Relaxed structures: amorphous SiO2/HfO2 with an oxide layer of 50% Mo and 50% Sr

Each slab has the added oxide between SiO2 below and HfO2 above. Learned potentials melted, quenched and relaxed it. DFT then relaxed only its middle, for up to 12 steps.

A slab (Hf24Mo4O112Si24Sr4), relaxed in r2SCAN:
168
Lattice="10.5 0 0 0 10.5 0 0 0 30" pbc="T T F"
O 6.88 1.986 5.314
O 9.453 3.037 5.303
O 0.9 5.006 5.407
O 8.8 5.603 5.528
O 7.811 8.13 5.549
O 8.746 0.333 5.687
O 3.539 5.602 5.705
O 6.226 5.941 5.807
Si 8.409 1.913 5.89
Si 9.922 4.499 5.924
O 1.839 7.519 5.918
O 4.389 0.881 5.966
O 4.967 3.49 6.013
Si 5.539 1.998 6.237
Si 2.026 5.938 6.171
Si 7.684 6.596 6.15
O 10.185 8.838 6.236
O 2.057 10.131 6.218
Si 4.941 5.082 6.323
Si 8.664 9.329 6.297
Si 1.22 8.806 6.66
Si 3.386 0.126 7.008
O 8.416 2.32 7.461
O 10.035 4.465 7.553
O 3.985 9.291 7.694
O 5.978 1.661 7.782
O 1.813 5.718 7.772
O 7.998 6.759 7.765
O 8.048 9.364 7.817
O 4.933 5.23 7.927
O 3.024 1.074 8.251
O 1.68 3.224 8.35
O 1.264 8.725 8.282
Si 0.859 4.606 8.466
O 5.887 7.891 8.476
Si 7.259 2.281 8.576
Si 7.469 8.053 8.617
Si 4.512 8.521 8.995
Si 2.778 2.371 9.134
O 6.711 3.678 9.239
Si 5.216 4.379 9.253
O 4.12 3.221 9.387
O 3.578 7.304 9.537
O 10.134 10.287 9.614
O 7.907 1.475 9.816
Si 0.638 8.979 9.776
O 0.617 4.869 10.025
O 7.707 8.345 10.182
O 4.844 9.491 10.241
O 10.34 7.664 10.279
Si 9.19 0.731 10.522
O 2.171 1.927 10.536
O 5.203 5.427 10.49
Si 3.969 6.437 10.862
O 1.737 9.382 10.912
O 10.049 1.953 11.166
O 8.645 5.616 11.15
O 2.758 5.533 11.383
Si 1.239 5.017 11.513
Si 9.608 6.798 11.516
Si 1.097 2.083 11.716
Si 7.83 8.916 11.714
O 8.525 10.381 11.706
Si 4.856 9.085 11.821
Sr 7.453 3.759 11.855
O 4.386 7.513 11.995
O 5.03 3.193 12.299
O 1.177 3.598 12.295
O 0.43 6.159 12.34
O 6.37 9.136 12.377
Si 2.13 9.893 12.438
O 8.841 7.907 12.454
O 3.785 10.068 12.504
O 1.439 0.866 12.701
O 1.8 8.958 13.653
Mo 4.743 3.363 14.029
O 6.752 3.475 14.125
O 3.64 4.731 14.191
Sr 2.139 6.805 14.506
O 3.988 1.88 14.592
O 6.665 5.908 15.372
O 10.089 7.302 15.392
O 9.087 2.977 15.497
O 4.423 7.61 15.55
Sr 2.972 10.116 15.638
O 0.699 1.119 15.777
Hf 7.277 4.044 15.981
O 5.216 3.642 16.059
O 7.26 8.36 16.106
O 5.599 0.195 16.207
O 1.149 5.299 16.373
Mo 5.906 7.193 16.394
Mo 9.811 1.736 16.56
O 8.684 0.396 16.71
Mo 10.256 6.31 16.763
O 1.925 8.134 16.827
O 8.827 5.27 16.871
Hf 5.008 1.855 17.042
O 3.063 1.554 17.354
O 7.151 2.632 17.44
Sr 3.32 4.889 17.512
Hf 6.989 9.836 17.523
O 5.585 5.921 17.754
O 5.724 8.328 18.061
O 10.422 2.468 18.166
O 10.447 7.062 18.477
O 5.843 0.66 18.702
O 4.906 3.199 18.713
Hf 1.871 8.3 18.709
O 0.568 10.28 18.741
Hf 1.864 1.365 18.982
O 3.291 6.968 19.141
O 8.243 9.527 19.087
O 3.093 9.887 19.071
O 2.174 3.515 19.362
Hf 6.885 2.702 19.454
O 8.188 4.168 19.651
Hf 5.435 6.896 19.698
O 7.474 6.857 19.908
O 8.458 1.63 20.087
Hf 9.865 3.298 20.176
Hf 9.618 10.365 20.155
Hf 4.619 10.479 20.232
Hf 9.348 6.814 20.293
Hf 3.873 3.372 20.404
O 3.159 1.445 20.493
O 0.418 1.577 20.713
O 5.21 5.044 20.661
O 10.495 5.163 20.714
O 0.014 8.508 20.705
O 5.385 8.686 20.74
O 5.578 1.843 20.848
O 4.24 3.373 22.406
O 9.489 3.368 22.398
O 4.24 6.873 22.405
O 9.488 6.871 22.398
O 4.242 10.375 22.405
O 9.491 10.373 22.402
O 1.52 3.374 22.593
O 6.769 3.375 22.599
O 1.52 6.872 22.598
O 6.769 6.876 22.605
O 1.521 10.371 22.596
O 6.771 10.377 22.6
Hf 0.406 1.622 22.879
Hf 5.655 1.625 22.889
Hf 0.407 5.121 22.88
Hf 5.657 5.125 22.89
Hf 0.407 8.622 22.881
Hf 5.658 8.626 22.888
Hf 2.991 3.372 23.988
Hf 8.245 3.372 23.986
Hf 2.994 6.871 23.99
Hf 8.247 6.873 23.989
Hf 2.993 10.372 23.988
Hf 8.245 10.375 23.988
O 1.848 1.625 24.405
O 4.291 1.622 24.365
O 7.1 1.626 24.413
O 9.543 1.623 24.358
O 1.848 5.122 24.41
O 4.292 5.124 24.364
O 7.102 5.123 24.416
O 9.543 5.12 24.355
O 1.849 8.623 24.411
O 4.291 8.622 24.361
O 7.101 8.629 24.415
O 9.543 8.618 24.357

A slab (Hf24Mo4O112Si24Sr4), relaxed in r2SCAN:
168
Lattice="10.5 0 0 0 10.5 0 0 0 31" pbc="T T F"
O 8.882 0.385 5.484
O 0.942 1.291 5.578
O 3.593 0.827 5.711
O 0.524 9.231 5.707
O 6.196 0.616 5.797
O 0.556 6.672 5.939
Si 10.387 0.167 6.064
O 2.601 3.229 6.22
Si 7.65 1.052 6.33
Si 2.325 1.642 6.32
O 7.774 2.646 6.277
O 9.667 4.363 6.436
O 2.803 8.039 6.443
O 5.389 7.23 6.626
Si 1.197 8.036 6.56
Si 4.857 0.524 6.695
O 7.023 5.058 6.7
O 4.294 5.002 7.031
Si 0.125 5.529 7.005
Si 8.195 3.984 7.056
Si 5.708 5.776 7.288
Si 4.173 8.086 7.304
Si 2.924 4.26 7.435
O 4.696 9.592 7.396
O 10.269 0.291 7.675
O 1.544 5.079 7.665
O 7.701 0.554 7.882
O 2.305 1.253 7.924
O 4.858 1.587 7.953
O 9.619 6.216 8.099
O 0.794 8.129 8.157
O 8.791 8.791 8.579
Si 8.999 10.402 8.585
O 8.339 3.732 8.653
Si 3.509 1.893 8.83
O 3.242 3.494 8.84
O 3.883 7.493 8.798
Si 9.894 7.629 8.835
O 5.988 5.991 8.876
O 9.325 0.277 10.112
O 3.596 1.354 10.315
Si 8.249 3.928 10.306
Si 4.365 8.041 10.306
O 4.787 9.586 10.276
Si 5.739 5.703 10.423
O 10.095 7.293 10.367
O 9.535 4.8 10.782
O 4.29 5.09 10.825
O 1.58 5.526 10.835
O 6.954 4.77 10.863
O 5.637 7.237 10.949
O 0.845 1.644 11.147
O 8.149 2.538 11.104
Si 4.573 0.408 11.17
Si 0.054 5.965 11.184
Si 10.315 0.418 11.385
O 5.975 1.139 11.427
O 3.212 7.895 11.452
Si 2.894 4.962 11.62
O 0.458 9.462 11.762
O 2.703 3.402 11.956
Si 1.294 2.661 12.362
Mo 7.561 1.23 12.466
O 3.818 0.118 12.584
O 9.404 0.866 12.646
O 0.043 6.744 12.654
O 0.34 3.75 12.956
O 2.966 5.869 13.026
Si 3.174 7.509 13.032
Si 0.348 8.36 12.959
O 7.269 10.038 13.101
O 1.737 1.533 13.508
O 1.844 8.245 13.659
O 7.18 2.12 13.841
O 4.385 7.927 13.999
O 9.86 8.861 14.104
Mo 3.353 0.988 14.204
O 7.435 6.947 14.206
O 4.218 2.425 14.366
Sr 0.806 5.185 14.757
Hf 7.91 8.941 14.796
O 6.327 4.249 14.953
O 4.61 10.331 15.066
Mo 7.331 5.581 15.383
Si 4.647 8.712 15.434
O 9.004 5.05 15.655
O 2.388 0.739 15.809
O 6.137 8.444 15.94
O 7.579 0.055 15.984
Sr 6.002 1.916 16.201
O 1.018 3.226 16.345
Sr 0.756 9.193 16.323
O 8.836 8.331 16.545
O 3.497 8.363 16.481
O 1.254 6.758 16.677
O 6.768 6.015 17.003
Mo 1.816 1.98 17.231
O 3.649 2.58 17.456
O 0.687 0.747 17.706
Hf 7.394 9.407 17.688
O 4.183 5.595 17.839
Sr 9.526 6.218 17.835
Hf 2.734 7.115 17.924
O 5.616 10.146 18.372
O 1.708 8.662 18.802
O 8.367 0.068 18.884
Hf 3.451 4.067 18.949
O 7.512 7.631 18.903
O 1.761 2.673 19.035
O 7.84 4.671 18.973
Hf 6.068 5.867 19.024
O 1.883 5.555 19.076
O 4.689 7.558 19.483
O 5.19 4.222 19.773
O 9.588 2.369 20.023
Hf 4.929 9.401 20.031
O 9.89 6.435 20.336
O 3.18 10.482 20.627
Hf 8.846 0.584 20.694
Hf 8.413 3.89 20.682
Hf 8.346 7.664 20.724
O 9.756 9.095 20.73
Hf 1.388 9.344 20.663
Hf 1.001 2.535 20.908
Hf 1.202 5.754 20.944
O 2.622 4.034 20.968
O 6.794 9.294 21.012
O 0.449 0.642 21.147
O 6.995 5.966 21.05
O 7.307 2.217 21.166
O 2.224 7.524 21.173
O 10.458 4.168 21.418
O 4.57 9.203 22.241
O 4.567 2.234 22.253
O 4.524 5.769 22.306
O 8.092 0.377 22.7
O 7.974 4.12 22.728
O 8.011 7.594 22.74
Hf 3.585 0.505 22.809
O 2.086 2.201 22.762
Hf 3.639 3.99 22.823
Hf 3.549 7.466 22.843
O 2.089 9.375 22.82
O 2.092 5.709 22.863
Hf 6.506 2.263 23.093
Hf 6.506 5.767 23.092
Hf 6.506 9.264 23.096
O 5.616 0.514 23.718
O 10.091 2.255 23.749
O 5.618 4.015 23.711
O 5.615 7.514 23.719
O 10.09 5.76 23.752
O 10.09 9.258 23.761
Hf 9.028 0.512 24.465
Hf 9.03 4.013 24.453
Hf 9.028 7.513 24.461
O 2.668 0.51 24.639
O 2.67 4.014 24.637
O 2.672 7.513 24.649
Hf 1.342 2.26 24.686
Hf 1.343 5.761 24.688
Hf 1.343 9.258 24.691
O 7.814 2.262 24.812
O 7.812 5.757 24.808
O 7.811 9.258 24.818
O 0.303 0.513 25.534
O 0.303 4.008 25.525
O 0.302 7.507 25.533

A slab (Hf24Mo4O112Si24Sr4), relaxed in r2SCAN:
168
Lattice="10.5 0 0 0 10.5 0 0 0 30" pbc="T T F"
O 8.595 2.858 5.205
O 0.786 3.398 5.381
O 10.207 0.818 5.469
O 5.875 2.416 5.526
O 2.65 5.409 5.543
O 3.262 2.797 5.68
O 1.741 9.798 5.745
Si 10.053 2.413 5.807
O 3.583 8.041 5.753
O 4.184 0.282 5.965
Si 7.246 3.088 6.106
Si 2.167 3.931 6.084
Si 4.482 1.883 6.21
O 9.866 8.601 6.163
O 5.073 6.066 6.317
Si 3.209 9.513 6.34
Si 0.245 10.005 6.279
O 7.181 4.684 6.388
Si 3.532 6.531 6.357
O 7.477 7.368 6.355
Si 6.567 6.095 6.892
Si 8.673 8.107 7.187
O 10.048 2.59 7.417
O 7.49 2.323 7.515
O 2.063 4.099 7.719
O 4.572 2.184 7.799
O 2.935 6.519 7.878
O 3.147 9.309 7.943
O 0.291 10.341 7.869
O 8.343 9.506 7.982
Si 8.811 2.454 8.437
O 6.499 6.269 8.513
O 8.938 7.068 8.456
Si 2.335 5.307 8.789
O 5.461 10.33 8.806
Si 9.527 10.202 8.879
Si 4.914 1.364 9.142
Si 3.973 9.74 9.247
O 8.818 3.8 9.296
O 8.992 1.153 9.357
Si 7.658 6.832 9.488
O 1.007 5.763 9.599
O 3.533 0.731 9.825
O 3.394 4.841 9.927
O 5.854 2.198 10.139
O 7.187 8.251 10.118
O 3.977 8.521 10.278
O 9.964 9.442 10.252
O 7.887 5.749 10.672
Si 8.601 4.287 10.812
Si 0.607 5.8 11.174
O 7.186 0.296 11.361
Si 6.725 1.863 11.482
O 10.032 4.623 11.519
Si 3.483 5.152 11.516
Si 7.133 9.164 11.467
O 7.809 3.086 11.554
O 0.017 7.239 11.566
Si 9.965 8.754 11.734
O 4.46 6.42 11.775
Si 4.375 8.046 11.776
O 1.959 5.5 12.053
O 5.781 8.721 12.228
O 4.019 3.859 12.284
O 8.437 8.713 12.303
O 5.798 1.962 12.801
O 3.261 8.527 12.803
O 0.286 9.529 12.877
Si 4.638 2.898 13.44
O 8.595 1.901 13.97
O 3.544 1.948 14.107
O 5.339 3.914 14.526
Si 0.417 9.394 14.515
Hf 2.991 8.501 14.714
O 0.963 2.468 14.776
O 0.98 7.839 14.879
O 1.803 10.188 14.946
O 3.545 6.432 14.973
Mo 9.651 2.657 15.133
O 9.467 4.411 15.215
Sr 1.288 5.276 15.204
O 9.601 9.621 15.37
O 6.385 6.36 15.473
Sr 7.452 0.256 15.555
Mo 4.966 5.431 15.581
O 4.549 9.05 15.659
Mo 2.614 2.018 15.86
O 3.114 3.68 15.997
O 3.851 1 16.64
O 9.186 1.901 16.613
Sr 10.074 7.89 17.131
O 1.516 2.038 17.326
O 6.545 2.115 17.275
O 4.837 5.219 17.28
O 1.133 5.996 17.447
O 6.574 9.566 17.375
Hf 4.503 9.688 17.539
O 2.606 9.159 18.035
O 8.149 3.861 18.535
Sr 6.755 5.999 18.697
Mo 7.034 2.559 18.854
O 8.285 7.935 18.925
O 5.25 8.072 19.028
O 5.185 0.382 19.129
O 7.808 0.799 19.216
O 0.071 4.1 19.245
O 0.052 0.55 19.25
Hf 1.184 2.367 19.33
Hf 1.379 5.711 19.348
O 5.681 3.742 19.359
O 0.501 7.729 19.413
Hf 6.896 9.437 19.37
Hf 1.514 9.6 19.676
O 2.587 3.794 19.781
O 2.512 0.987 19.975
O 3.175 6.198 20.125
O 8.285 5.908 20.649
Hf 9.389 7.667 20.727
Hf 4.229 0.516 20.849
Hf 9.237 0.724 20.814
O 8.096 2.564 20.825
Hf 4.298 4.224 20.756
Hf 9.288 4.213 20.815
Hf 4.348 7.649 20.791
O 3.033 9.184 20.91
O 8.257 9.425 20.965
O 0.193 2.357 21.227
O 0.283 5.858 21.231
O 5.439 5.896 21.243
O 4.978 2.36 21.315
O 0.229 9.449 21.319
O 5.592 9.402 21.261
O 4.279 0.64 22.924
O 9.53 0.646 22.918
O 4.276 4.144 22.922
O 9.524 4.146 22.919
O 4.278 7.644 22.924
O 9.527 7.637 22.921
O 1.555 0.639 23.12
O 6.807 0.64 23.111
O 1.553 4.14 23.124
O 6.803 4.14 23.112
O 1.555 7.634 23.123
O 6.805 7.641 23.113
Hf 0.441 2.389 23.405
Hf 5.689 2.389 23.402
Hf 0.439 5.887 23.411
Hf 5.689 5.89 23.401
Hf 0.442 9.387 23.405
Hf 5.689 9.391 23.406
Hf 3.026 0.637 24.509
Hf 8.276 0.64 24.501
Hf 3.027 4.138 24.51
Hf 8.273 4.139 24.503
Hf 3.026 7.636 24.512
Hf 8.274 7.639 24.503
O 1.878 2.388 24.936
O 4.319 2.389 24.875
O 7.126 2.39 24.929
O 9.567 2.392 24.874
O 1.88 5.887 24.942
O 4.322 5.89 24.878
O 7.127 5.89 24.927
O 9.568 5.889 24.883
O 1.878 9.386 24.934
O 4.32 9.392 24.881
O 7.128 9.39 24.929
O 9.568 9.393 24.872

A slab (Hf24Mo4O112Si24Sr4), relaxed in r2SCAN:
168
Lattice="10.5 0 0 0 10.5 0 0 0 30" pbc="T T F"
O 2.804 2.815 5.311
O 8.186 3.61 5.293
O 4.209 0.537 5.522
O 5.684 2.677 5.459
O 9.304 6.249 5.549
O 0.268 4.088 5.632
O 7.726 0.898 5.676
O 0.856 7.983 5.734
Si 4.201 2.12 5.884
Si 7.235 2.443 5.967
Si 9.264 4.665 5.966
O 3.549 8.567 6.042
O 8.827 8.846 5.975
O 6.186 9.282 5.955
Si 1.425 3.113 6.203
Si 9.853 7.605 6.285
Si 4.667 9.713 6.343
Si 7.643 9.903 6.368
O 0.707 1.694 6.597
Si 2.077 8.446 6.718
O 1.689 9.894 7.322
O 4.124 2.274 7.49
O 8.797 4.752 7.52
O 7.365 2.613 7.589
O 1.978 3.761 7.588
Si 0.971 0.713 7.88
O 10.065 7.369 7.912
O 4.688 10.034 7.931
O 2.145 7.383 7.95
O 7.71 10.076 7.979
O 6.995 7.167 8.152
Si 2.926 2.761 8.457
Si 7.881 3.848 8.507
O 10.11 0.345 8.642
O 1.993 1.491 8.887
Si 0.854 7.152 8.915
Si 8.723 10.154 9.213
O 6.676 4.544 9.321
Si 7.14 7.827 9.521
Si 4.766 9.73 9.502
O 8.871 3.221 9.623
O 3.556 3.563 9.685
O 0.886 5.792 9.763
O 8.595 8.643 9.911
O 3.526 8.817 10.049
O 6.079 8.992 10.016
O 0.994 8.348 10.117
O 4.622 0.662 10.305
O 8.133 0.659 10.318
Si 6.635 5.136 10.82
O 6.956 6.734 10.86
Si 2.224 8.998 10.976
Si 9.071 3.464 11.186
Si 3.776 3.878 11.232
O 0.161 3.843 11.28
Si 1 5.222 11.261
O 2.284 0.103 11.449
O 5.198 4.637 11.473
Si 3.774 0.807 11.666
O 7.91 4.509 11.671
O 2.526 4.833 11.709
Si 8.326 0.72 11.923
O 3.572 2.419 12.013
O 9.061 2.178 12.148
O 0.249 6.172 12.362
O 2.347 8.199 12.408
O 9.206 10.087 12.546
O 6.845 0.889 12.58
Sr 8.55 7.886 12.638
O 4.454 0.022 12.917
Sr 0.982 2.187 13.166
Si 5.966 10.446 13.565
O 6.634 8.988 13.868
Si 0.245 5.609 13.968
O 0.02 4.087 14.064
Mo 2.757 7.592 14.14
O 0.891 10.495 14.158
O 4.386 7.189 14.268
O 1.79 6.056 14.384
O 9.591 6.519 14.692
O 6.002 0.516 15.078
O 9.523 1.742 15.269
O 2.242 2.232 15.371
Mo 10.319 0.21 15.479
O 2.308 8.517 15.519
O 9.016 9.447 15.496
Hf 7 9.401 15.979
Sr 7.22 2.482 16.119
O 4.762 3.005 16.349
O 7.808 4.873 16.345
Mo 9.138 5.966 16.591
Mo 3.104 2.725 16.784
O 0.404 5.55 16.765
O 5.953 8.076 16.93
O 0.801 0.196 16.965
O 8.682 7.566 17.05
O 7.049 0.332 17.384
O 2.398 4.223 17.396
Sr 0.836 8.091 17.717
O 2.72 1.683 18.27
O 7.573 3.022 18.595
O 9.405 5.501 18.57
Hf 0.799 4.586 18.749
O 4.637 5.884 18.792
Hf 5.666 7.787 18.838
O 4.681 9.709 18.806
O 9.832 9.842 18.781
O 10.47 2.63 18.851
O 5.103 2.535 19.038
Hf 0.847 0.693 19.109
Hf 6.133 0.683 19.116
Hf 6.181 4.356 19.338
O 1.677 6.361 19.327
O 1.901 9.396 19.272
O 7.027 6.345 19.411
O 6.998 9.088 19.666
O 2.311 4.039 20.097
Hf 8.833 2.675 20.211
Hf 3.533 2.477 20.35
Hf 3.339 5.88 20.303
O 7.623 0.994 20.382
Hf 8.727 5.996 20.422
Hf 3.438 9.72 20.388
Hf 8.76 9.673 20.376
O 2.244 0.965 20.648
O 4.328 7.787 20.67
O 10.073 0.873 20.832
O 7.525 4.256 20.793
O 10.094 4.425 20.774
O 9.604 7.797 20.811
O 4.81 0.772 20.874
O 4.752 4.312 20.874
O 3.556 2.57 22.499
O 8.807 2.578 22.502
O 3.561 6.076 22.498
O 8.809 6.074 22.504
O 3.559 9.581 22.503
O 8.81 9.574 22.503
O 0.835 2.575 22.699
O 6.085 2.573 22.696
O 0.837 6.074 22.692
O 6.087 6.076 22.7
O 0.837 9.574 22.701
O 6.089 9.575 22.694
Hf 4.97 0.823 22.986
Hf 10.223 0.824 22.987
Hf 4.974 4.324 22.982
Hf 10.221 4.324 22.987
Hf 4.975 7.826 22.984
Hf 10.223 7.823 22.987
Hf 2.308 2.573 24.086
Hf 7.555 2.573 24.087
Hf 2.309 6.073 24.082
Hf 7.559 6.074 24.09
Hf 2.309 9.574 24.088
Hf 7.558 9.574 24.086
O 1.16 0.825 24.514
O 3.601 0.826 24.462
O 6.409 0.824 24.513
O 8.85 0.827 24.457
O 1.162 4.327 24.512
O 3.603 4.323 24.452
O 6.411 4.324 24.511
O 8.852 4.326 24.462
O 1.162 7.821 24.513
O 3.603 7.826 24.454
O 6.412 7.828 24.514
O 8.853 7.824 24.46

A slab (Hf24Mo4O112Si24Sr4), relaxed in r2SCAN:
168
Lattice="10.5 0 0 0 10.5 0 0 0 30" pbc="T T F"
O 7.322 1.73 5.306
O 6.641 9.567 5.385
O 9.236 10.458 5.414
O 0.609 8.67 5.53
O 7.77 4.581 5.623
O 7.495 7.1 5.571
O 1.306 0.767 5.774
O 10.034 6.24 5.837
Si 7.697 0.242 5.858
O 2.22 6.694 6.031
O 4.83 7.526 5.973
Si 6.352 8.117 6.117
Si 0.179 10.134 6.069
O 3.028 2.708 6.244
Si 7.357 3.101 6.212
Si 8.454 5.959 6.213
O 4.219 4.967 6.333
Si 0.727 7.261 6.331
Si 3.73 6.478 6.598
O 5.844 3.1 6.829
Si 1.938 1.7 6.946
Si 4.263 3.494 7
O 8.655 2.882 7.141
O 7.672 0.173 7.492
O 0.671 2.4 7.747
O 6.643 8.289 7.7
O 0.143 10.117 7.699
O 8.443 6.073 7.847
O 0.541 7.594 7.932
O 2.887 0.908 8.033
O 3.634 6.554 8.195
Si 9.725 2.888 8.328
Si 7.491 9.409 8.501
O 3.903 3.24 8.593
Si 0.024 8.908 8.78
O 10.012 4.357 8.963
O 8.914 8.8 9.025
Si 3.541 1.765 9.238
Si 9.1 5.678 9.311
O 9.223 1.917 9.534
O 4.789 0.956 9.811
Si 3.563 6.762 9.774
O 6.669 9.67 9.849
O 0.852 9.397 10.036
O 2.224 5.892 10.145
O 3.294 8.348 10.138
O 10.182 6.563 10.191
O 2.467 2.01 10.429
O 7.871 5.622 10.42
O 4.717 6.217 10.714
Si 5.947 0.322 10.761
O 7.017 1.52 10.943
Si 8.54 1.997 11.005
Si 2.057 8.947 11.007
Si 0.993 6.305 11.121
O 8.583 3.498 11.53
Si 2.62 1.33 11.936
Sr 3.566 4.353 11.95
Si 8.061 4.95 11.94
O 1.413 7.716 11.852
O 2.534 10.201 11.873
O 9.385 1.169 12.114
Sr 5.937 7.723 12.113
O 5.561 10.072 12.095
O 1.109 5.149 12.229
O 3.939 1.965 12.518
O 6.574 4.899 12.712
O 1.337 1.851 12.757
O 9.099 5.71 12.87
Si 10.327 1.785 13.288
O 4.213 7.663 13.916
O 10.001 3.197 13.959
Hf 0.279 5.032 14.063
Sr 5.199 0.783 14.236
Si 6.202 4.116 14.168
O 6.692 2.643 14.277
O 4.554 4.263 14.307
O 10.28 0.628 14.461
O 1.55 6.886 14.673
O 1.985 4.187 14.781
O 7.394 9.827 14.762
Mo 2.923 7.909 15.095
O 2.514 9.617 15.105
O 6.796 5.167 15.336
O 3.396 2.003 15.435
Si 3.392 3.604 15.357
O 9.539 5.94 15.457
Mo 8.952 10.19 15.471
O 9.751 8.776 15.959
Sr 1.514 1.018 16.471
Mo 8.172 5.499 16.495
O 3.708 4.135 16.85
O 3.549 7.622 16.783
O 8.926 0.704 16.934
O 8.974 3.968 16.967
O 8.055 7.175 17.157
O 7.413 5.188 18.435
O 2.433 10.009 18.398
O 4.989 1.734 18.633
O 2.385 5.856 18.641
O 2.59 2.147 18.721
O 4.902 5.848 18.745
O 7.714 9.387 18.705
O 10.262 9.356 18.708
O 10.316 2.242 18.755
O 7.729 2.256 18.787
Hf 3.586 4.214 18.799
O 10.006 5.853 18.83
Hf 3.736 7.479 18.819
Hf 8.988 7.736 18.892
O 4.782 9.42 18.87
Hf 8.883 0.575 19.058
Hf 8.922 3.912 19.072
Mo 3.696 0.578 19.241
Hf 6.35 2.277 20.242
Hf 6.345 5.684 20.166
Hf 1.019 5.864 20.169
O 7.51 7.405 20.234
O 2.253 7.753 20.182
Hf 6.35 9.225 20.219
Hf 1.073 9.374 20.237
Hf 1.127 2.353 20.261
O 2.185 4.091 20.337
O 4.941 3.923 20.482
O 7.431 0.512 20.564
O 7.504 3.999 20.623
O 4.999 7.54 20.639
O 4.906 0.523 20.747
O 2.382 0.575 20.65
O 10.245 0.552 20.696
O 10.247 4.032 20.694
O 10.261 7.653 20.679
O 6.114 2.295 22.347
O 6.115 5.792 22.345
O 6.116 9.293 22.347
O 0.866 2.29 22.354
O 0.867 5.796 22.352
O 0.867 9.292 22.357
O 3.585 2.293 22.538
O 8.839 2.295 22.546
O 3.589 5.794 22.546
O 8.838 5.796 22.541
O 3.588 9.296 22.539
O 8.841 9.293 22.547
Hf 4.705 0.545 22.826
Hf 9.956 0.544 22.838
Hf 4.702 4.043 22.828
Hf 9.952 4.046 22.832
Hf 4.705 7.545 22.826
Hf 9.957 7.544 22.837
Hf 2.118 2.292 23.936
Hf 7.366 2.293 23.933
Hf 2.118 5.793 23.937
Hf 7.365 5.793 23.931
Hf 2.123 9.293 23.938
Hf 7.368 9.292 23.933
O 0.824 0.545 24.314
O 6.072 0.546 24.3
O 0.821 4.048 24.305
O 6.068 4.044 24.303
O 0.826 7.543 24.312
O 6.073 7.544 24.301
O 3.268 0.544 24.355
O 8.513 0.543 24.359
O 3.263 4.04 24.357
O 8.511 4.046 24.356
O 3.269 7.547 24.356
O 8.515 7.541 24.36
